Relaxed point defects in SiAs2Se4 (Cm)

Each is one defect in a periodic cell, named by the atoms that it adds and removes. Nearby atoms may have rearranged, and its site needn't be the most stable one. Unless it was free, the lattice is the bulk crystal's, which may come from another functional.

One Si vacancy (As16Se32Si7, charge -2), relaxed in r2SCAN+rVV10:
55
Lattice="6.6592 -7.5556 0.0216 6.6592 7.5556 0.0216 -2.1681 0 12.4213" pbc="T T T"
Si 6.882 -3.853 0.107
Si 6.892 3.845 0.115
Se 4.451 -3.755 1.534
Se 7.775 -1.878 1.54
Se 4.423 0.009 1.545
Se 11.125 0.01 1.52
Se 7.78 1.897 1.545
Se 4.452 3.774 1.535
Se 7.786 -5.631 1.553
Se 7.791 5.649 1.555
As 9.115 -3.804 3.279
As 9.228 0.007 3.349
As 9.103 3.805 3.282
As 5.799 -5.636 3.383
As 5.799 -1.87 3.369
As 2.456 -0.004 3.37
As 5.795 1.865 3.377
As 5.801 5.638 3.377
Se 6.643 -3.769 4.804
Se 3.336 -1.896 4.764
Se 10.03 -1.888 4.793
Se 0.025 0.015 4.796
Se 6.692 0.014 4.806
Se 3.344 1.929 4.762
Se 10.034 1.916 4.794
Se 6.648 3.803 4.807
Se 4.462 -0.006 7.646
Se 11.054 -0.01 7.611
Se 4.453 -3.793 7.686
Se 1.099 -1.885 7.665
Se 7.766 -1.877 7.67
Se 1.1 1.875 7.656
Se 7.761 1.862 7.664
Se 4.451 3.78 7.693
As 5.688 -1.857 9.033
As 9.026 -0.021 9.013
As 5.684 1.821 9.026
As 5.792 -5.709 9.098
As 5.784 5.672 9.101
As 2.482 -3.846 9.238
As 2.255 -0.016 9.185
As 2.48 3.807 9.253
Se 3.341 -5.642 10.917
Se 6.691 -3.785 10.93
Se 3.33 -1.868 10.919
Se 0.092 0.005 10.858
Se 6.673 0.003 10.911
Se 3.333 1.879 10.922
Se 6.69 3.798 10.933
Se 3.34 5.654 10.913
Si 1.264 -1.86 12.417
Si 8.021 -1.901 12.44
Si 4.673 -0.01 12.428
Si 1.265 1.843 12.411
Si 8.024 1.892 12.451

One As vacancy (As15Se32Si8, charge -3), relaxed in r2SCAN+rVV10:
55
Lattice="6.6592 -7.5556 0.0216 6.6592 7.5556 0.0216 -2.1681 0 12.4213" pbc="T T T"
Si 0.243 0.004 0.019
Si 6.846 -0.006 0.046
Si 10.199 1.9 0.043
Se 7.807 -5.679 1.609
Se 4.461 -3.775 1.558
Se 7.776 -1.871 1.564
Se 4.462 0.009 1.564
Se 11.128 0.013 1.588
Se 7.78 1.894 1.564
Se 4.449 3.796 1.553
Se 7.808 5.695 1.612
As 5.846 -5.683 3.35
As 2.462 -0.001 3.266
As 9.137 -3.795 3.425
As 5.816 -1.88 3.384
As 9.138 0.004 3.354
As 5.82 1.881 3.37
As 9.144 3.796 3.422
As 5.846 5.68 3.357
Se 6.68 -3.761 4.829
Se 3.355 -1.877 4.807
Se 9.996 -1.845 4.83
Se 0.025 0.012 4.799
Se 6.688 0.019 4.805
Se 3.348 1.904 4.806
Se 9.997 1.878 4.832
Se 6.68 3.789 4.827
Se 4.374 -3.745 7.6
Se 7.793 -1.873 7.627
Se 7.793 1.861 7.641
Se 4.372 3.745 7.6
Se 1.104 -1.888 7.699
Se 4.509 -0.004 7.699
Se 11.121 -0.003 7.69
Se 1.11 1.871 7.71
As 5.666 -1.764 8.941
As 2.333 -3.721 8.989
As 5.673 1.741 8.955
As 2.332 3.71 8.993
As 5.818 -5.622 9.095
As 9.132 -0.015 9.099
As 5.814 5.59 9.091
Se 3.359 -5.653 10.949
Se 6.698 -3.767 10.945
Se 0.05 0.004 10.936
Se 6.675 0.005 10.913
Se 6.698 3.782 10.946
Se 3.358 5.664 10.944
Se 3.346 -1.898 10.955
Se 3.342 1.912 10.955
Si 4.577 -3.682 12.332
Si 4.581 3.687 12.336
Si 1.334 -1.909 12.423
Si 8.02 -1.91 12.45
Si 1.331 1.91 12.423

One Se vacancy (As16Se31Si8, charge +2), relaxed in r2SCAN+rVV10:
55
Lattice="6.6592 -7.5556 0.0216 6.6592 7.5556 0.0216 -2.1681 0 12.4213" pbc="T T T"
Si 6.851 -3.793 0.085
Si 0.143 -0.002 0.096
Si 6.84 -0.01 0.102
Si 6.852 3.778 0.088
Se 7.741 -5.632 1.548
Se 11.063 0.005 1.518
Se 7.768 -1.883 1.56
Se 4.479 0.014 1.616
Se 7.77 1.9 1.563
Se 7.752 5.646 1.553
Se 4.499 -3.836 1.667
Se 4.499 3.84 1.656
As 5.661 -5.483 3.23
As 5.709 5.491 3.229
As 5.792 -1.856 3.39
As 2.571 0.002 3.374
As 9.118 -0.013 3.447
As 5.795 1.845 3.371
As 9.08 -3.811 3.485
As 9.064 3.81 3.492
Se 6.651 -3.782 4.812
Se 10.032 -1.903 4.837
Se 3.365 -1.843 4.827
Se 3.367 1.876 4.828
Se 10.031 1.92 4.836
Se 6.663 3.81 4.813
Se 6.758 0.009 4.853
Se 4.456 -3.817 7.638
Se 7.775 -1.94 7.631
Se 1.167 -1.846 7.634
Se 4.459 -0.007 7.634
Se 1.152 1.815 7.616
Se 7.761 1.931 7.618
Se 11.169 -0.007 7.705
Se 4.46 3.805 7.651
As 5.735 -5.679 8.992
As 5.75 -1.923 8.993
As 5.728 1.886 8.966
As 5.753 5.636 9.038
As 2.403 -3.812 9.085
As 2.404 -0.018 9.095
As 2.401 3.772 9.1
As 9.096 -0.018 9.17
Se 3.357 -5.692 10.881
Se 6.714 -3.792 10.943
Se 3.34 -1.901 10.924
Se 6.713 -0.001 10.93
Se 3.341 1.926 10.939
Se 6.709 3.803 10.939
Se 3.353 5.694 10.87
Se 0.101 -0.001 10.981
Si 1.28 -1.916 12.261
Si 1.296 1.912 12.294
Si 7.96 -1.83 12.382
Si 7.98 1.805 12.397

One Se vacancy (As16Se31Si8, charge -4), relaxed in r2SCAN+rVV10:
55
Lattice="6.6592 -7.5556 0.0216 6.6592 7.5556 0.0216 -2.1681 0 12.4213" pbc="T T T"
Si 6.766 -3.711 0.024
Si 0.108 0.024 0.049
Si 6.833 3.798 0.039
Si 10.312 -1.873 0.109
Si 6.882 0.116 0.093
Si 3.643 1.991 0.073
Si 3.575 -1.86 0.189
Si 10.013 1.936 0.188
Se 4.421 -3.759 1.501
Se 7.788 -1.825 1.543
As 4.556 -0.009 1.523
Se 11.119 0.012 1.503
Se 7.813 1.918 1.533
Se 4.498 3.81 1.487
Se 7.807 -5.656 1.6
Se 7.826 5.689 1.582
As 5.823 -1.571 3.214
As 2.705 0.134 3.293
As 5.901 -5.684 3.412
As 5.891 5.696 3.469
As 9.023 -3.809 3.637
As 8.925 0.054 3.664
As 8.961 3.892 3.685
Se 6.706 0.108 4.729
Se 3.56 1.931 4.738
Se 0.042 0.018 4.828
Se 6.738 3.831 4.775
Se 6.758 -3.899 4.868
Se 3.407 -1.809 4.863
Se 9.96 -1.916 4.954
Se 9.903 1.905 4.997
Se 7.749 -1.935 7.589
Se 1.124 -1.827 7.604
Se 1.277 1.87 7.622
Se 4.463 3.807 7.624
Se 4.447 -3.727 7.665
Se 4.489 -0.011 7.66
Se 11.118 0.008 7.69
Se 7.824 1.854 7.69
As 2.385 0.059 8.988
As 2.404 3.802 8.951
As 2.503 -3.685 9.149
As 5.698 -1.856 9.053
As 9.106 0.064 9.093
As 5.729 5.737 9.09
As 5.872 1.941 9.273
As 5.761 -5.653 9.391
Se 3.468 -5.648 10.853
Se 6.71 -3.806 10.947
Se 3.418 -1.91 10.911
Se 0.033 0.023 10.87
Se 6.693 0.031 10.893
Se 3.414 1.913 10.914
Se 6.723 3.801 10.903
Se 3.422 5.685 10.907

One interstitial Si atom (As16Se32Si9, charge +2), loosely relaxed in r2SCAN+rVV10:
57
Lattice="6.6592 -7.5556 0.0216 6.6592 7.5556 0.0216 -2.1681 0 12.4213" pbc="T T T"
Si 10.236 1.85 0.097
Se 4.536 -0.01 1.318
Se 7.746 -5.626 1.42
Se 4.417 -3.737 1.442
Se 4.418 3.762 1.449
Se 7.778 -1.834 1.467
Se 7.819 1.89 1.467
Se 7.811 5.69 1.511
Se 11.169 0.003 1.559
As 9.135 -3.727 3.142
As 9.236 0.033 3.229
As 9.143 3.828 3.224
As 5.75 1.803 3.355
As 5.711 5.46 3.396
As 5.58 -1.756 3.485
As 5.728 -5.359 3.603
As 2.38 0.252 3.604
Se 9.94 -1.957 4.616
Se 6.693 3.561 4.727
Se 3.212 -1.778 4.786
Se 6.63 -0.014 4.822
Se 10.081 1.98 4.77
Se 3.515 2.07 4.785
Se 6.582 -3.463 4.89
Si 0.52 0.9 5.032
Se 6.195 6.532 5.545
Se 0.987 1.764 7.152
Se 4.454 -3.734 7.553
Se 4.496 -0.013 7.602
Se 10.911 0.09 7.587
Se 7.73 1.825 7.592
Se 4.538 3.825 7.616
Se 7.911 -1.828 7.727
Se 1.371 -2.03 7.794
As 5.589 -5.702 8.612
As 5.678 1.845 8.919
As 2.5 -3.78 9.091
As 2.601 3.941 9.084
As 5.864 -1.892 9.204
As 2.593 -0.023 9.159
As 9.029 0.154 9.155
As 5.942 5.602 9.256
Se 0.071 -0.007 10.844
Se 3.4 5.662 10.84
Se 6.752 -3.727 10.869
Se 3.416 -1.841 10.868
Se 6.684 0.013 10.884
Se 3.451 1.849 10.941
Se 6.749 3.781 10.854
Se 3.439 -5.685 10.979
Si 4.826 -3.766 12.421
Si 1.266 -1.851 12.39
Si 7.882 -1.897 12.375
Si -1.92 0.057 12.36
Si 4.62 0.066 12.424
Si 1.37 1.795 12.355
Si 4.761 3.848 12.433

One interstitial Si atom (As16Se32Si9, charge +4), relaxed in r2SCAN+rVV10:
57
Lattice="6.6592 -7.5556 0.0216 6.6592 7.5556 0.0216 -2.1681 0 12.4213" pbc="T T T"
Si 6.799 -3.753 0.081
Si 3.529 -1.903 0.104
Si 10.266 -1.896 0.14
Si 6.799 -0.024 0.071
Si 3.567 1.866 0.053
Si 10.23 1.895 0.07
Se 4.481 -3.756 1.472
Se 7.753 -1.889 1.536
Se 4.478 -0.009 1.487
Se 11.085 0.037 1.532
Se 4.422 3.751 1.514
Se 7.823 5.675 1.505
Se 7.768 -5.679 1.558
Se 7.772 1.913 1.556
As 5.953 5.67 3.271
As 5.829 -5.704 3.373
As 9 -4.084 3.375
As 5.893 -1.902 3.375
As 8.988 0.31 3.388
As 5.829 1.91 3.361
As 2.475 -0.091 3.461
As 9.111 3.868 3.495
Se 10.005 -1.876 4.517
Se 6.712 -3.804 4.808
Se 0.071 0.001 4.755
Se 6.718 0.04 4.801
Se 3.34 1.811 4.837
Se 6.741 3.802 4.77
Se 3.38 -1.88 4.9
Se 9.985 1.982 4.867
Si 9.995 -1.894 6.762
Se 7.87 -1.893 7.6
Se 11.025 -0.013 7.586
Se 4.369 3.78 7.565
Se 4.419 -3.773 7.652
Se 1.116 -1.897 7.667
Se 4.422 -0.019 7.652
Se 7.773 1.841 7.701
Se 1.121 1.921 7.687
As 2.382 -3.821 8.996
As 2.385 0.022 9.002
As 5.373 -1.911 9.21
As 9.028 0.035 9.173
As 2.368 3.735 9.157
As 5.864 -5.566 9.282
As 5.853 1.748 9.265
As 5.884 5.654 9.26
Se 6.674 -3.743 10.842
Se 6.668 -0.029 10.846
Se 3.34 -5.709 10.894
Se 3.382 -1.887 10.851
Se 0.049 0.019 10.897
Se 3.342 1.929 10.901
Se 6.707 3.774 10.918
Se 3.375 5.667 10.948
Si -2.021 -0.01 12.36
Si 4.643 3.789 12.377

One interstitial Si atom (As16Se32Si9, charge -2), loosely relaxed in r2SCAN+rVV10:
57
Lattice="6.6592 -7.5556 0.0216 6.6592 7.5556 0.0216 -2.1681 0 12.4213" pbc="T T T"
Si 3.515 1.869 0.041
Si 6.9 -3.789 0.066
Si 3.518 -1.901 0.084
Si 10.239 -1.888 0.127
Si 6.888 0.012 0.073
Si 10.159 1.895 0.063
Se 7.884 -5.676 1.62
Se 4.476 -3.752 1.577
Se 7.823 -1.889 1.649
Se 4.492 -0.021 1.587
Se 11.125 0.01 1.607
Se 7.886 1.897 1.628
Se 4.475 3.788 1.597
Se 7.786 5.674 1.613
As 5.813 -5.777 3.302
As 5.807 1.986 3.313
As 5.87 5.662 3.345
As 8.995 -3.869 3.362
As 5.807 -1.911 3.372
As 2.5 -0.033 3.389
As 8.965 0.08 3.378
As 9.145 3.79 3.416
Se 6.642 -3.931 4.737
Se 6.663 0.18 4.739
Se 0.083 -0.001 4.782
Se 3.339 1.846 4.787
Se 9.982 1.939 4.813
Se 6.754 3.832 4.805
Se 3.481 -1.882 4.851
Se 9.879 -1.878 5.168
Se 6.962 -1.88 7.065
Si 9.264 -1.893 7.415
Se 1.001 -1.877 7.515
Se 4.791 3.217 7.602
Se 11.436 0.54 7.666
Se 7.917 1.835 7.697
Se 1.257 1.931 7.662
Se 4.321 -3.7 7.791
Se 4.299 -0.119 7.769
As 5.359 5.683 8.385
As 2.709 3.677 8.789
As 9.336 0.075 8.851
As 5.579 -1.885 9.057
As 2.28 -0.084 9.137
As 2.321 -3.736 9.181
As 5.896 -5.531 9.311
As 5.9 1.739 9.268
Se 3.49 -5.562 11.037
Se 3.359 -1.881 11.008
Se 0.005 0.042 10.989
Se 3.487 1.791 11.041
Se 6.664 3.745 10.992
Se 6.839 -3.689 11.102
Se 6.833 -0.08 11.099
Se 3.462 5.663 11.076
Si -2.059 -0.024 12.414
Si 4.597 3.767 12.403

One interstitial Si atom (As16Se32Si9, charge -4), loosely relaxed in r2SCAN+rVV10:
57
Lattice="6.6592 -7.5556 0.0216 6.6592 7.5556 0.0216 -2.1681 0 12.4213" pbc="T T T"
Se 4.654 -3.817 1.322
Se 7.764 2.006 1.279
Se 4.571 3.811 1.251
Se 7.771 5.556 1.293
Se 7.922 -5.718 1.421
Se 7.883 -1.868 1.456
Se 4.475 0.023 1.455
Se 11.075 -0.015 1.451
As 8.776 0.112 3.141
As 2.114 -0.197 3.241
As 5.778 -1.837 3.314
As 5.726 -5.628 3.436
As 9.273 3.78 3.352
As 5.21 5.634 4.002
As 5.635 2.269 4.056
As 2.679 3.482 4.083
Se 3.519 -1.877 4.691
Se 10.218 1.978 4.719
Se 6.657 -3.864 4.83
Se 6.729 -0.168 4.773
Se 7.427 3.737 4.85
Se 9.698 -1.26 4.867
Se -0.024 -0.052 4.858
Se 3.095 1.236 4.891
Si 4.577 3.821 5.42
Se 4.454 -3.778 7.517
Se 7.786 -1.958 7.607
Se 1.288 -1.896 7.641
Se 4.659 -0.062 7.615
Se 11.266 0.061 7.637
Se 1.13 1.875 7.6
Se 7.936 1.874 7.673
Se 4.521 3.806 7.653
As 5.569 -5.617 9.013
As 5.574 -1.906 9.006
As 2.341 -3.746 9.072
As 9.044 -0.038 9.144
As 2.409 0.069 9.094
As 2.044 3.782 9.074
As 5.82 5.772 9.148
As 5.878 1.813 9.184
Se 3.473 -5.686 10.802
Se 6.795 -3.786 10.785
Se 3.479 -1.876 10.814
Se 0.132 0.009 10.783
Se 6.795 -0.003 10.781
Se 3.41 1.832 10.804
Se 6.837 3.774 10.753
Se 3.426 5.71 10.772
Si 4.503 3.793 12.291
Si 4.503 -3.8 12.371
Si 8.05 -1.888 12.423
Si 1.203 -1.836 12.413
Si -1.999 0.021 12.378
Si 4.555 0.012 12.412
Si 7.841 1.842 12.405
Si 1.335 1.944 12.398

One interstitial As atom (As17Se32Si8, charge +1), loosely relaxed in r2SCAN+rVV10:
57
Lattice="6.6592 -7.5556 0.0216 6.6592 7.5556 0.0216 -2.1681 0 12.4213" pbc="T T T"
Si 6.576 0.04 0.038
Si 6.577 -3.711 0.053
Se 7.822 -5.549 1.411
Se 4.522 -3.708 1.441
Se 7.93 -1.879 1.406
Se 7.832 1.86 1.436
Se 7.896 5.684 1.437
Se 4.544 -0.042 1.456
Se 11.268 0.023 1.513
Se 4.635 3.833 1.477
As 5.496 -5.582 3.219
As 5.445 5.784 3.2
As 9.003 -3.706 3.337
As 8.938 0.208 3.346
As 5.498 1.947 3.259
As 5.906 -1.837 3.421
As 2.047 0.213 3.41
As 8.62 3.827 3.454
Se 7.033 -3.726 4.75
Se 10.182 -1.838 4.734
Se -0.043 0.269 4.727
Se 6.955 0.047 4.753
Se 3.449 1.882 4.774
Se 10.09 1.971 4.755
Se 6.586 3.609 4.788
As 2.255 -1.747 5.006
Se 4.525 -2.138 5.39
Se 1.421 -1.924 7.62
Se 7.857 -1.907 7.598
Se 1.305 1.882 7.584
Se 7.955 1.878 7.635
Se 4.566 3.768 7.619
Se 11.231 -0.017 7.66
Se 4.64 0.071 7.706
Se 4.635 -3.901 7.804
As 8.785 0.041 9.048
As 2.138 3.792 8.99
As 5.445 5.685 9.025
As 2.295 -3.783 9.134
As 5.57 -1.866 9.141
As 2.312 0.128 9.067
As 5.525 1.969 9.088
As 5.484 -5.748 9.188
Se 3.528 5.679 10.849
Se 3.488 -5.703 10.898
Se 6.842 -3.783 10.876
Se 3.486 -1.897 10.869
Se 0.21 -0.023 10.908
Se 6.844 0.029 10.881
Se 3.492 1.899 10.878
Se 6.85 3.809 10.913
Si 7.77 -1.863 12.339
Si 1.166 1.844 12.29
Si 7.766 2.028 12.339
Si 1.203 -1.854 12.403
Si -2.109 0.023 12.401
Si 4.527 3.916 12.419

One interstitial As atom (As17Se32Si8, charge +3), relaxed in r2SCAN+rVV10:
57
Lattice="6.6592 -7.5556 0.0216 6.6592 7.5556 0.0216 -2.1681 0 12.4213" pbc="T T T"
Si 3.426 -1.956 0.016
Si 10.098 1.964 0.035
Si 7.04 3.765 0.085
Si 9.79 -1.554 0.307
Si 3.136 1.577 0.262
Se 4.497 -3.768 1.51
Se 11.185 -0.084 1.48
Se 4.531 0.106 1.451
Se 7.879 -5.627 1.576
Se 7.88 -1.924 1.584
Se 7.855 1.939 1.596
Se 7.857 5.631 1.59
Se 4.565 3.771 2.199
As 8.993 3.769 3.213
As 9.023 -3.775 3.514
As 2.348 0.138 3.522
As 5.785 1.89 3.503
As 5.779 5.666 3.471
As 5.553 -5.658 3.585
As 5.544 -1.88 3.586
As 9.006 -0.138 3.563
Se 6.532 -3.758 4.877
Se 3.419 -1.832 4.857
Se 6.878 -0.108 4.942
Se 0.219 0.134 4.898
Se 10.087 1.847 4.884
Se 6.87 3.793 4.859
Se 10.087 -1.892 4.983
Se 3.431 1.912 4.963
Se 1.316 -1.913 7.452
Se 4.522 -0.025 7.529
Se 11.208 -0.006 7.541
Se 7.979 1.893 7.453
Se 1.163 1.979 7.522
Se 4.481 3.762 7.514
Se 4.559 -3.792 7.579
Se 7.85 -1.977 7.582
As 2.302 -3.818 8.758
As 2.291 3.757 8.804
As 2.384 -0.168 8.862
As 9.056 0.117 8.883
As 5.677 -5.61 9.02
As 5.424 1.813 9.02
As 5.448 5.706 9.031
As 5.667 -1.971 9.062
Se 6.471 -3.782 10.694
Se 3.661 1.708 10.715
Se 3.652 5.857 10.7
Se 3.405 -1.903 10.842
Se 3.409 -5.645 10.853
Se 6.857 -0.13 10.973
Se 0.184 0.121 10.95
Se 6.763 3.784 10.977
Si -2.1 0.029 12.195
Si 4.542 -0.047 12.216
As 2.101 3.809 12.172
Si 4.517 -3.789 12.266

One interstitial As atom (As17Se32Si8, charge +5), relaxed in r2SCAN+rVV10:
57
Lattice="6.6592 -7.5556 0.0216 6.6592 7.5556 0.0216 -2.1681 0 12.4213" pbc="T T T"
Si 6.572 -0.102 0.039
Si 6.578 -7.463 0.082
Si 6.792 -3.786 0.08
Si 6.777 3.789 0.829
Se 4.68 -3.775 1.496
Se 7.907 1.872 1.482
Se 7.907 5.701 1.505
Se 7.856 -5.595 1.612
Se 7.853 -1.96 1.614
Se 4.591 -0.031 1.563
Se 11.251 0.006 1.589
Se 4.617 3.791 1.569
As 5.608 -1.908 3.188
As 5.631 -5.607 3.287
As 8.711 -3.773 3.335
As 5.503 5.804 3.439
As 5.557 1.792 3.536
As 8.923 3.791 3.64
As 2.295 -0.019 3.665
As 8.951 0.057 3.677
Se 6.758 -3.784 4.824
Se 3.441 -1.921 4.892
Se 10.126 -1.768 4.887
Se 6.796 -0.056 4.891
Se 0.106 0.075 4.862
Se 3.495 1.791 4.913
Se 10.129 1.963 4.931
Se 6.792 3.761 4.913
Se 4.595 3.774 7.31
Se 1.196 -1.904 7.417
Se 7.942 -1.959 7.522
Se 1.269 1.89 7.514
Se 7.895 1.864 7.451
Se 4.576 -3.777 7.613
Se 4.626 -0.104 7.57
Se 11.243 0.066 7.596
As 5.645 5.688 8.638
As 5.708 1.758 8.696
As 2.359 3.75 8.709
As 2.295 -3.78 8.916
As 2.139 0.006 9.006
As 8.869 -0.036 8.997
As 5.513 -5.63 9.146
As 5.536 -1.929 9.093
Se 0.169 -0.026 10.836
Se 3.56 -5.561 10.907
Se 6.868 -3.786 10.948
Se 3.562 -2.009 10.908
Se 6.824 0.029 10.861
Se 3.354 1.496 10.904
As 4.519 3.777 10.891
Se 7.048 3.769 10.914
Se 9.991 -1.49 10.968
Si 7.867 -1.836 12.316
Si 1.191 1.839 12.253
Si 1.228 -1.88 12.389
Si 7.823 1.891 12.373

One interstitial As atom (As17Se32Si8, charge -1), loosely relaxed in r2SCAN+rVV10:
57
Lattice="6.6592 -7.5556 0.0216 6.6592 7.5556 0.0216 -2.1681 0 12.4213" pbc="T T T"
Si 3.304 -1.848 0.059
Si 3.307 1.852 0.067
Se 4.607 -0.005 1.406
Se 7.905 -5.705 1.497
Se 4.563 -3.701 1.47
Se 7.939 -1.886 1.523
Se 11.22 0.001 1.493
Se 7.941 1.874 1.517
Se 4.569 3.693 1.457
Se 7.894 5.688 1.499
As 8.873 -3.723 3.236
As 8.886 3.783 3.234
As 5.699 -2.027 3.317
As 8.798 0.033 3.284
As 5.709 2.037 3.342
As 5.443 -5.731 3.381
As 5.446 5.723 3.396
As 2.721 0.003 3.496
Se 10.026 -2.018 4.744
Se 10.036 2.013 4.741
Se 6.835 -3.787 4.756
Se 3.723 -1.944 4.763
Se 6.866 0.027 4.756
Se 3.734 1.911 4.771
Se 6.84 3.824 4.765
As 12.392 0.003 5.076
Se 1.342 0 5.46
Se 7.923 -1.824 7.617
Se 7.934 1.805 7.609
Se 4.61 -3.806 7.673
Se 1.263 -2.075 7.744
Se 4.488 -0.03 7.652
Se 1.284 2.063 7.741
Se 4.617 3.775 7.68
Se 11.179 -0.029 7.841
As 2.075 -3.896 9.126
As 5.436 -1.922 9.102
As 2.26 0.016 9.074
As 8.841 0.002 9.051
As 5.458 1.948 9.11
As 2.084 3.914 9.12
As 5.564 -5.606 9.159
As 5.565 5.639 9.168
Se 3.484 -1.888 10.84
Se 3.495 1.871 10.834
Se 6.767 -3.728 10.895
Se 0.162 -0.006 10.91
Se 6.767 3.702 10.89
Se 3.526 -5.693 10.956
Se 6.822 -0.014 10.953
Se 3.513 5.694 10.962
Si 4.448 0.005 12.295
Si 4.475 -3.855 12.387
Si 7.825 -1.829 12.423
Si -2.073 0.021 12.382
Si 7.828 1.837 12.439
Si 4.453 3.884 12.402

One interstitial As atom (As17Se32Si8, charge -3), loosely relaxed in r2SCAN+rVV10:
57
Lattice="6.6592 -7.5556 0.0216 6.6592 7.5556 0.0216 -2.1681 0 12.4213" pbc="T T T"
Si 6.718 -7.416 0.045
Si 3.569 -2.071 0.044
Si 6.749 -0.127 0.05
Si 6.916 3.766 0.039
Si 6.848 -3.78 0.087
Si 10.185 1.999 0.062
Si 10.151 -1.768 0.193
Si 3.506 1.761 0.178
Se 4.425 3.783 1.518
Se 4.619 -3.772 1.57
Se 7.804 1.899 1.566
Se 7.824 5.658 1.553
Se 7.823 -5.652 1.695
Se 7.837 -1.903 1.691
Se 4.52 0.023 1.717
Se 11.173 -0.006 1.74
As 5.824 1.904 3.291
As 9.18 3.776 3.345
As 5.865 5.592 3.276
As 8.981 -3.787 3.396
As 2.491 -0.014 3.424
As 5.838 -5.812 3.495
As 5.865 -1.828 3.506
As 9.129 -0.01 3.465
Se 6.983 3.804 4.692
Se 3.471 -1.89 4.797
Se -0.026 -0.17 4.818
Se 10.118 1.918 4.82
Se 6.728 -3.734 4.865
Se 9.927 -1.854 4.883
Se 6.638 0.207 4.857
Se 3.243 1.871 4.871
Se 5.097 3.786 6.985
As 2.571 3.767 7.411
Se 1.455 -1.978 7.49
Se 8.125 2.001 7.515
Se 4.78 -3.761 7.675
Se 7.611 -1.558 7.722
Se 4.302 0.135 7.73
Se 0.927 1.549 7.701
Se 10.955 -0.132 7.76
As 2.537 -3.767 8.782
As 5.245 2.109 8.842
As 5.217 5.443 8.856
As 2.24 -0.198 9.065
As 8.878 0.196 9.107
As 5.8 -1.942 9.332
As 5.799 -5.711 9.361
As 3.437 3.758 9.742
Se 6.828 -3.775 10.981
Se -0.058 0.005 11.028
Se 3.459 -5.552 11.09
Se 3.488 -2.004 11.081
Se 6.609 0.027 11.055
Se 6.892 3.775 11.092
Se 9.91 -1.442 11.192
Se 3.256 1.437 11.175

One interstitial Se atom (As16Se33Si8, charge +2), loosely relaxed in r2SCAN+rVV10:
57
Lattice="6.6592 -7.5556 0.0216 6.6592 7.5556 0.0216 -2.1681 0 12.4213" pbc="T T T"
Si 3.375 1.855 0.014
Si 9.998 -1.983 0.098
Si 10.124 1.876 0.055
Se 4.38 -0.073 1.414
Se 7.798 5.697 1.448
Se 7.759 -5.631 1.509
Se 4.397 -3.648 1.465
Se 7.924 -1.85 1.457
Se 7.778 1.952 1.49
Se 4.405 3.738 1.475
Se 11.151 0.08 1.62
As 8.994 3.64 3.092
As 2.474 -0.26 3.195
As 9.115 -0.117 3.237
As 8.973 -3.883 3.33
As 5.564 5.431 3.349
As 5.495 -5.482 3.372
As 5.525 1.791 3.542
As 5.694 -1.751 3.602
Se 9.971 2.04 4.661
Se 3.544 -1.852 4.771
Se 10.036 -1.831 4.753
Se 3.269 1.933 4.781
Se 6.571 3.582 4.788
Se 6.767 -3.497 4.887
Se 0.468 -1.019 4.912
Se 6.666 0.145 4.948
Se 6.496 -6.404 5.358
Se 4.581 -3.728 7.601
Se 4.537 0.014 7.625
Se 7.85 -1.779 7.657
Se 11.125 0.043 7.677
Se 7.856 2.007 7.674
Se 4.464 3.771 7.679
Se 1.354 -2.011 7.763
Se 1.236 2.043 7.794
As 5.787 -1.856 9.007
As 5.72 -5.661 9.059
As 2.452 -3.852 9.052
As 2.469 -0.223 9.144
As 9.059 -0.038 9.067
As 5.682 1.852 9.073
As 2.425 3.667 9.196
As 5.582 5.577 9.228
Se 6.735 -3.735 10.936
Se 3.371 -1.841 10.948
Se 0.074 -0.001 10.869
Se 6.748 0.047 10.903
Se 3.446 1.984 10.95
Se 6.727 3.82 10.9
Se 3.508 5.749 10.894
Se 3.471 -5.728 11.023
Si -1.989 -0.057 12.305
Si 4.673 -3.946 12.388
Si 1.194 -1.879 12.417
Si 4.727 -0.081 12.37
Si 4.655 3.712 12.354

One interstitial Se atom (As16Se33Si8, charge +4), loosely relaxed in r2SCAN+rVV10:
57
Lattice="6.6592 -7.5556 0.0216 6.6592 7.5556 0.0216 -2.1681 0 12.4213" pbc="T T T"
Si 6.7 -3.753 0.231
Si 6.714 -0.028 0.233
Si 0.07 0.091 0.229
Si 6.744 3.687 0.227
Se 10.65 -1.904 1.422
Se 4.384 -3.669 1.548
Se 4.381 -0.106 1.545
Se 11.212 0.531 1.533
Se 4.563 3.234 1.472
Se 7.779 -5.643 1.602
Se 7.786 1.872 1.595
Se 7.674 5.666 1.614
Se 7.538 -1.884 1.662
As 5.645 -1.89 3.226
As 5.817 -5.638 3.509
As 2.379 -0.058 3.484
As 5.798 1.865 3.508
As 9.022 3.836 3.514
As 8.974 0.049 3.745
As 5.764 5.685 3.71
As 8.987 -3.797 3.755
Se 3.283 -1.885 4.859
Se 3.371 1.839 4.887
Se 10.017 1.951 4.909
Se 6.782 -3.763 4.956
Se 0.066 0.011 4.985
Se 6.766 0.008 4.952
Se 6.712 3.806 5.002
Se 9.998 -1.879 5.094
Se 4.482 -3.731 7.596
Se 1.209 -1.896 7.601
Se 7.814 -1.887 7.551
Se 4.478 -0.07 7.59
Se 11.135 0.092 7.593
Se 1.17 1.816 7.551
Se 7.82 1.944 7.581
Se 4.49 3.664 7.583
As 5.688 -5.689 8.815
As 5.706 -1.894 8.837
As 5.691 1.888 8.825
As 9.088 0.092 9.019
As 2.441 3.669 9.012
As 5.916 5.657 9.088
As 2.367 -3.743 9.224
As 2.357 -0.053 9.202
Se 3.424 5.661 10.736
Se 0.086 -0.067 10.826
Se 6.748 3.84 10.85
Se 3.36 -5.628 10.867
Se 3.306 -1.887 10.933
Se 3.356 1.855 10.862
Se 6.772 -3.791 11.014
Se 6.776 -0.005 11.032
Si 7.968 -1.901 11.607
Si 1.325 1.779 12.254
Si 7.992 1.993 12.303
Si 1.246 -1.89 12.356
